Relaxed structures from a DFT study of atomic F adsorbed on Al-terminated Al3Ta(110)

They can include metastable forms and reference structures, such as a clean host or a free molecule. Learned potentials proposed many of the starting structures, and made any amorphous part.

A slab (Al66FTa18), relaxed in rev-vdW-DF2 with the first 48 atoms held:
85
Lattice="10.8783 0 0 -2.7196 12.8247 0 0 0 22.5" pbc="T T F"
Al 1.36 2.138 6
Al 4.079 2.138 6
Al 6.799 2.138 6
Al 9.518 2.138 6
Al -1.36 6.412 6
Al 1.36 6.412 6
Al 4.079 6.412 6
Al 6.799 6.412 6
Al -1.36 10.687 6
Al 1.36 10.687 6
Al 4.079 10.687 6
Al 6.799 10.687 6
Al 0 0 7.36
Ta 2.72 0 7.36
Al 5.439 0 7.36
Ta 8.159 0 7.36
Ta 0 4.275 7.36
Al 2.72 4.275 7.36
Ta 5.439 4.275 7.36
Al 8.159 4.275 7.36
Al 0 8.55 7.36
Ta 2.72 8.55 7.36
Al 5.439 8.55 7.36
Ta 8.159 8.55 7.36
Al 1.36 2.138 8.72
Al 4.079 2.138 8.72
Al 6.799 2.138 8.72
Al 9.518 2.138 8.72
Al -1.36 6.412 8.72
Al 1.36 6.412 8.72
Al 4.079 6.412 8.72
Al 6.799 6.412 8.72
Al -1.36 10.687 8.72
Al 1.36 10.687 8.72
Al 4.079 10.687 8.72
Al 6.799 10.687 8.72
Ta 0 0 10.079
Al 2.72 0 10.079
Ta 5.439 0 10.079
Al 8.159 0 10.079
Al 0 4.275 10.079
Ta 2.72 4.275 10.079
Al 5.439 4.275 10.079
Ta 8.159 4.275 10.079
Ta 0 8.55 10.079
Al 2.72 8.55 10.079
Ta 5.439 8.55 10.079
Al 8.159 8.55 10.079
Al 1.36 2.138 11.41
Al 4.079 2.139 11.412
Al 6.796 2.135 11.412
Al 9.521 2.134 11.411
Al -1.358 6.411 11.411
Al 1.358 6.413 11.413
Al 4.076 6.411 11.411
Al 6.801 6.41 11.411
Al -1.365 10.688 11.42
Al 1.366 10.687 11.419
Al 4.086 10.683 11.428
Al 6.793 10.684 11.427
Ta 2.723 0.007 12.794
Ta 0.004 4.275 12.788
Ta 5.438 4.285 12.798
Ta 2.722 8.555 12.788
Ta 8.16 8.554 12.788
Ta 5.44 12.821 12.75
Al 5.441 8.537 12.916
Al 2.719 4.279 13
Al 8.162 4.271 13.006
Al 0.001 8.556 13.004
Al 2.728 12.816 13.016
Al 8.154 12.813 13.016
Al 1.355 2.136 14.047
Al 4.09 2.14 14.048
Al 9.51 2.123 14.048
Al -1.358 6.418 14.047
Al 1.36 6.418 14.049
Al 6.814 2.126 14.05
Al 4.076 6.42 14.058
Al 6.81 6.421 14.056
Al -1.352 10.677 14.065
Al 1.357 10.677 14.065
Al 4.084 10.68 14.132
Al 6.8 10.68 14.133
F 5.444 10.425 15.448

A slab (Al66FTa18), relaxed in rev-vdW-DF2 with the first 48 atoms held:
85
Lattice="10.8783 0 0 -2.7196 12.8247 0 0 0 22.5" pbc="T T F"
Al 1.36 2.138 6
Al 4.079 2.138 6
Al 6.799 2.138 6
Al 9.518 2.138 6
Al -1.36 6.412 6
Al 1.36 6.412 6
Al 4.079 6.412 6
Al 6.799 6.412 6
Al -1.36 10.687 6
Al 1.36 10.687 6
Al 4.079 10.687 6
Al 6.799 10.687 6
Al 0 0 7.36
Ta 2.72 0 7.36
Al 5.439 0 7.36
Ta 8.159 0 7.36
Ta 0 4.275 7.36
Al 2.72 4.275 7.36
Ta 5.439 4.275 7.36
Al 8.159 4.275 7.36
Al 0 8.55 7.36
Ta 2.72 8.55 7.36
Al 5.439 8.55 7.36
Ta 8.159 8.55 7.36
Al 1.36 2.138 8.72
Al 4.079 2.138 8.72
Al 6.799 2.138 8.72
Al 9.518 2.138 8.72
Al -1.36 6.412 8.72
Al 1.36 6.412 8.72
Al 4.079 6.412 8.72
Al 6.799 6.412 8.72
Al -1.36 10.687 8.72
Al 1.36 10.687 8.72
Al 4.079 10.687 8.72
Al 6.799 10.687 8.72
Ta 0 0 10.079
Al 2.72 0 10.079
Ta 5.439 0 10.079
Al 8.159 0 10.079
Al 0 4.275 10.079
Ta 2.72 4.275 10.079
Al 5.439 4.275 10.079
Ta 8.159 4.275 10.079
Ta 0 8.55 10.079
Al 2.72 8.55 10.079
Ta 5.439 8.55 10.079
Al 8.159 8.55 10.079
Al 1.357 2.14 11.395
Al 4.079 2.138 11.409
Al 6.802 2.134 11.396
Al 1.362 6.412 11.414
Al 4.081 6.416 11.409
Al 6.803 6.412 11.413
Al 9.518 6.407 11.414
Al -1.363 10.689 11.413
Al 1.358 10.684 11.409
Al 4.077 10.688 11.414
Al 6.799 10.692 11.414
Al 9.519 2.138 11.47
Ta 2.715 0.001 12.786
Ta 8.148 0.013 12.78
Ta 0.016 4.262 12.78
Ta 5.449 4.275 12.786
Ta 2.722 8.55 12.789
Ta 8.161 8.55 12.796
Al 10.865 0.043 13.012
Al 8.177 4.233 13.012
Al 2.734 4.283 12.988
Al 0.003 8.545 13.006
Al 5.441 8.555 13.006
Al 2.71 12.817 12.988
Al 4.083 2.138 14.047
Al 6.779 2.11 14.023
Al 1.387 2.164 14.022
Al 6.809 6.407 14.048
Al -1.361 10.694 14.049
Al -1.345 6.395 14.055
Al 1.362 6.399 14.052
Al 4.084 6.411 14.05
Al 1.362 10.688 14.051
Al 4.084 10.701 14.051
Al 6.793 10.706 14.055
Al 9.522 2.138 14.305
F 9.52 2.141 16.005
